Relaxed surfaces of La8Sc8SbAsBr2Se12S8 (P1)

Miller indices refer to the conventional cell with roughly a = 10.3 Å, b = 9.7 Å, c = 10.3 Å, alpha = 90.1°, beta = 96.1°, gamma = 89.8°. A slab's termination, or an adsorbate's site, needn't be the most stable one. Unless it was free, the lattice is the bulk crystal's, which may come from another functional.

A (10-1) slab (2 As, 4 Br, 16 La, 16 S, 2 Sb, 16 Sc and 24 Se atoms), relaxed in r2SCAN with the first 32 atoms held:
80
Lattice="9.659 0 0 -0.0253 13.7229 0 0 0 29.983" pbc="T T F"
La 2.383 3.701 12.206
La 2.253 10.552 12.287
S 7.155 6.298 12.895
S 7.122 13.232 12.876
Sc 9.561 7.257 13.02
Sc 4.726 0.242 13.109
Sc 9.581 0.28 13.092
Sc 4.741 7.091 13.088
S 2.33 1.045 13.297
S 2.325 7.937 13.495
La 7.081 10.551 13.817
La 7.085 3.559 13.851
Br 0.486 4.902 14.526
Se 4.149 4.864 14.489
Se 0.425 11.745 14.473
Se 4.131 11.743 14.489
Se 5.302 1.462 15.482
Se 8.992 1.514 15.457
Se 5.333 8.295 15.506
Br 8.976 8.241 15.552
La 2.379 0.266 16.052
La 2.477 7 16.193
S 7.123 4.542 16.566
S 7.125 11.302 16.602
Sc 4.729 3.657 16.91
Sc 4.716 10.547 16.868
Sc 9.559 10.63 16.892
S 2.295 2.969 17.126
Sc 9.454 3.617 17.087
S 2.304 9.682 17.121
La 7.153 0.287 17.734
La 7.076 7.145 17.792
Br 9.26 1.288 7.855
Se 5.118 1.299 8.026
Se 5.13 8.301 7.983
Se 9.252 8.324 7.981
S 7.151 4.428 8.77
La 2.354 7.607 8.754
S 7.129 11.459 8.764
La 2.481 0.363 8.914
S 2.327 3.076 9.349
S 2.351 10.356 9.256
Sc 4.921 3.531 9.365
Sc 9.387 3.583 9.399
Sc 4.959 10.419 9.375
Sc 9.341 10.452 9.412
La 7.185 7.075 9.981
La 7.098 0.201 10.058
Se 4.213 5.85 10.676
Sb 0.525 5.885 10.669
Se 0.406 12.798 10.739
Se 4.247 12.702 10.812
Se 5.281 2.448 11.695
Se 8.97 2.461 11.691
Se 5.224 9.299 11.706
As 8.981 9.372 11.717
Se 0.456 5.925 18.253
Se 4.219 5.853 18.337
Se 4.203 12.739 18.278
Sb 0.475 12.795 18.428
Se 5.213 2.41 19.221
Se 5.2 9.239 19.2
Se 9.014 9.239 19.219
As 9.005 2.439 19.304
La 2.362 10.449 19.941
La 2.255 3.61 20.022
Sc 4.491 0.147 20.631
Sc 0.068 6.954 20.61
S 7.11 6.693 20.661
Sc 4.52 6.92 20.689
S 7.073 0.022 20.823
Sc 0.025 0.385 20.766
La 7.066 10.991 20.76
La 7.134 3.93 21.126
S 2.289 7.921 21.204
S 2.326 1.114 21.38
Se 4.388 11.607 21.888
Se 0.193 4.808 21.986
Se 4.371 4.755 21.99
Br 0.101 11.651 22.156

A (001) slab (1 As, 2 Br, 8 La, 8 S, 1 Sb, 8 Sc and 12 Se atoms), relaxed in r2SCAN with the first 14 atoms held:
40
Lattice="9.659 0 0 -0.0406 10.2734 0 0 0 25.9603" pbc="T T F"
S 2.335 0.519 11.11
Se 5.302 8.563 11.131
Se 8.992 8.579 11.076
La 2.278 3.089 12.438
La 2.379 8.186 12.402
Se 5.284 1.787 12.947
As 8.969 1.886 12.929
Se 0.451 5.512 13.014
Se 4.157 5.522 13.026
La 7.107 4.226 13.463
La 7.153 9.451 13.511
S 7.151 6.798 14.767
Se 4.192 9.039 14.831
Sb 0.54 9.116 14.777
Se 5.311 6.208 7.828
Se 8.963 6.226 7.82
La 7.155 3.898 8.621
La 7.136 8.236 8.822
S 7.121 0.941 9.226
Se 0.385 3.327 9.714
Se 4.262 3.303 9.766
S 2.321 6.698 10.054
Sc 0.023 5.917 10.274
Sc 4.61 5.89 10.277
Sc 4.829 0.916 10.57
Sc 9.441 0.955 10.595
S 7.138 5.462 10.911
S 2.36 2.056 15.136
Sc 4.669 6.411 15.338
Sc 0.008 6.476 15.309
Sc 9.487 1.477 15.435
Sc 4.935 1.427 15.623
S 7.218 0.712 15.942
Se 5.311 4.044 16.258
Br 9.135 4.102 16.546
S 2.403 6.377 16.763
La 2.424 9.298 17.141
La 2.59 3.493 17.396
Br 0.521 1.148 18.221
Se 4.21 1.117 18.16

A (100) slab (1 As, 2 Br, 8 La, 8 S, 1 Sb, 8 Sc and 12 Se atoms), relaxed in r2SCAN with the first 12 atoms held:
40
Lattice="9.659 0 0 -0.0152 10.2602 0 0 0 25.8905" pbc="T T F"
La 7.234 6.887 11.824
La 7.166 1.811 11.982
Sb 0.621 8.109 12.292
Se 9.073 4.373 12.431
Se 4.274 8.155 12.374
Se 5.383 4.426 12.453
La 2.464 0.493 12.974
La 2.46 5.649 12.963
S 2.411 3.078 14.222
Se 5.365 0.914 14.276
Se 9.071 0.902 14.256
S 7.232 7.852 14.595
La 2.352 6.514 8.33
S 2.417 9.148 8.862
As 9.179 6.564 9.003
Se 5.219 6.542 9.145
S 7.187 3.246 9.437
Sc -0.004 9.009 9.771
Sc 9.456 4.15 9.947
Sc 4.891 3.959 10.02
Sc 4.717 9.119 10.009
S 2.37 4.414 10.113
S 7.195 9.476 10.4
Br 0.451 1.398 10.525
Se 4.342 1.378 10.667
Sc 0.006 8.484 14.971
Sc 4.808 8.557 15.047
Sc 4.821 3.511 15.103
Sc 0.086 3.414 15.189
S 2.389 9.273 15.393
S 7.285 3.772 15.533
Se 4.294 6.025 15.657
Se 0.465 5.982 15.752
La 7.263 1.077 16.74
La 7.189 6.286 16.754
La 2.851 0.792 17.435
Se 0.317 2.299 17.588
Se 5.304 9.128 17.583
Se 4.846 2.774 17.668
Br 8.988 8.844 17.685

A (01-1) slab (2 As, 4 Br, 16 La, 16 S, 2 Sb, 16 Sc and 24 Se atoms), relaxed in r2SCAN with the first 31 atoms held:
80
Lattice="10.2735 0 0 1.0568 14.0412 0 0 0 29.0404" pbc="T T F"
Se 2.787 3.711 11.913
La 2.606 6.906 12.311
La 7.55 6.919 12.34
Sc 10.444 3.731 12.581
Se 8.474 9.851 12.709
Sc 5.373 3.796 12.791
Sc 5.953 10.823 12.792
Sc 11.075 10.79 12.768
Se 3.403 11.684 12.865
La 8.289 0.713 13.102
La 3.192 0.656 13.214
Se 7.984 3.955 13.696
S 0.585 1.645 14.048
Se 4.973 6.084 14.142
Se 6.919 13.03 14.069
S 1.484 8.799 14.203
S 4.718 2.454 14.838
Br 1.218 5.197 14.913
Se 10.659 12.323 14.931
S 5.655 9.704 15.052
Br 8.49 7.297 15.307
La 3.003 10.608 15.924
La 8.227 10.689 15.909
Se 3.883 13.611 16.212
Sc 0.294 0.448 16.267
Sc 5.405 0.467 16.253
Sc 5.899 7.529 16.342
Se 8.004 1.284 16.357
Sc 0.76 7.601 16.386
La 8.856 4.145 16.674
La 3.753 4.379 16.737
Se 9.88 4.695 7.929
S 4.765 9.3 7.86
Br 11.051 11.708 7.902
Br 7.509 0.301 8.015
S 4.765 2.57 8.153
La 2.094 3.299 9.068
La 7.377 3.352 9.128
Se 2.801 6.287 9.206
Sc 5.261 7.46 9.224
Sc 5.01 0.406 9.327
Sc 10.463 6.789 9.307
Se 8.012 7.823 9.255
Sc 10.899 13.977 9.437
Sb 2.317 0.11 9.693
La 3.636 10.909 9.72
La 8.745 10.632 9.791
S 6.332 11.989 10.376
Se 1.18 9.233 10.542
As 9.66 2.216 10.629
S 5.996 5.241 10.67
S 10.1 12.659 11.305
Se 5.902 1.569 11.453
Se 4.981 8.658 11.499
S 10.183 6.042 11.636
Sb 3.35 7.607 17.207
S 6.389 5.296 17.423
Se 1.28 2.652 17.478
As 10.57 9.814 17.532
S 7.234 12.617 17.67
S 10.274 6.038 18.31
Se 6.832 9.067 18.33
Se 5.055 2.053 18.41
S 1.049 13.392 18.629
Se 3.854 11.102 19.252
La 2.714 0.339 19.406
La 7.631 0.344 19.405
Se 8.453 3.258 19.72
Sc 1.162 10.986 19.659
Sc 6.522 11.424 19.68
Sc 0.933 3.827 19.76
Sc 6.102 4.524 19.755
Se 3.456 5.034 19.826
La 9.206 8.177 19.93
La 4.113 8.028 20.154
Se 8.976 11.202 20.692
S 1.519 8.831 20.948
Se 6.224 13.575 21.006
S 1.507 2.036 21.137
Se 6.693 6.64 21.072

A (10-2) slab (3 As, 6 Br, 24 La, 24 S, 3 Sb, 24 Sc and 36 Se atoms), relaxed in r2SCAN with the first 60 atoms held:
120
Lattice="9.659 0 0 -0.0659 21.9648 0 0 0 30.6744" pbc="T T F"
Se 5.277 17.785 12.646
Se 8.967 17.825 12.605
S 7.097 21.05 12.592
La 7.081 12.862 12.697
La 7.117 1.952 12.837
Se 0.425 14.209 12.897
Se 4.131 14.213 12.912
Sc 9.561 9.496 13.094
Sc 4.741 9.364 13.216
Sc 4.703 20.34 13.223
S 7.155 8.553 13.311
S 2.325 10.299 13.304
Sc 9.429 20.364 13.402
Se 5.284 4.513 13.482
Se 8.99 4.535 13.478
La 2.383 5.878 13.568
La 2.354 16.862 13.596
Se 0.481 1.012 13.723
S 2.269 19.77 13.663
Se 4.25 0.955 13.82
S 7.125 14.534 15.046
Se 5.333 11.334 15.065
Br 8.976 11.299 15.127
La 7.085 6.317 15.159
La 7.128 17.466 15.166
Br 0.486 7.811 15.325
Se 4.149 7.763 15.304
S 2.33 3.768 15.515
Sc 4.726 2.949 15.617
Sc 9.581 2.979 15.588
Sc 4.716 13.919 15.559
Sc 9.559 14.004 15.552
S 7.147 2.181 15.654
Se 5.218 20.039 15.879
As 8.903 20.135 15.909
La 2.213 21.429 16.033
S 2.304 13.196 16.097
Se 4.167 16.489 16.144
Sb 0.515 16.582 16.131
La 2.477 10.358 16.159
Se 5.302 4.919 17.418
Se 8.992 4.959 17.377
S 7.123 8.183 17.363
La 7.041 21.96 17.468
La 7.076 11.05 17.608
Se 0.451 1.343 17.668
Se 4.157 1.346 17.683
Sc 9.52 18.594 17.866
Sc 4.729 7.473 17.994
Sc 4.701 18.462 17.988
S 7.114 17.651 18.083
S 2.284 19.397 18.075
Sc 9.454 7.497 18.173
Se 8.949 13.633 18.249
Se 5.244 13.611 18.254
La 2.342 14.976 18.34
La 2.379 3.995 18.368
S 2.295 6.903 18.435
Se 0.441 10.11 18.495
Se 4.209 10.053 18.592
S 7.126 12.112 7.593
Se 5.122 8.844 8.012
Se 9.255 8.837 7.996
La 7.146 14.804 8.24
Sc 4.934 11.342 8.58
Sc 9.344 11.349 8.593
S 2.334 11.124 8.653
Se 5.139 17.505 8.715
Se 9.093 17.604 8.774
La 2.361 8.404 8.996
Se 4.304 13.943 8.978
Se 0.31 13.993 8.959
La 2.406 18.736 9.294
S 7.157 5.456 10.087
Br 9.162 2.216 10.311
La 7.191 8.345 10.277
Se 5.267 2.255 10.474
La 7.027 19.011 10.507
Br 0.454 20.814 10.461
Se 4.156 20.704 10.563
Sc 4.701 15.765 10.766
Sc 9.543 15.841 10.766
S 2.305 16.532 10.807
Sc 4.909 4.759 10.918
Sc 9.412 4.818 10.922
S 7.123 15.18 10.981
S 2.346 4.204 11.109
As 8.966 11.048 11.149
Se 5.221 10.995 11.171
La 2.225 12.415 11.211
La 2.572 1.334 11.361
Sb 0.536 7.406 11.381
Se 4.202 7.386 11.411
La 6.99 15.456 19.596
Se 5.292 20.391 19.83
S 7.213 1.486 19.97
La 7.236 4.499 19.989
Se 4.223 16.819 20.099
Sc 0.099 1.017 20.221
Sc 4.684 0.973 20.2
Br 0.328 16.777 20.233
Br 9.102 20.261 20.183
Sc 0.088 11.909 20.304
Sc 4.494 11.864 20.402
Se 5.279 7.171 20.55
S 7.106 11.719 20.514
S 2.296 13.043 20.489
As 8.979 7.195 20.645
La 2.597 19.491 20.719
Se 4.37 3.53 20.889
La 2.243 8.499 20.961
S 2.447 0.237 21.114
Sb 0.519 3.526 21.114
La 7.166 9.223 21.91
Sc 4.638 5.565 22.419
Se 4.369 10.277 22.384
Se 0.22 10.365 22.358
Sc 9.601 5.711 22.612
S 2.371 6.48 23.006
S 7.039 5.495 23.061
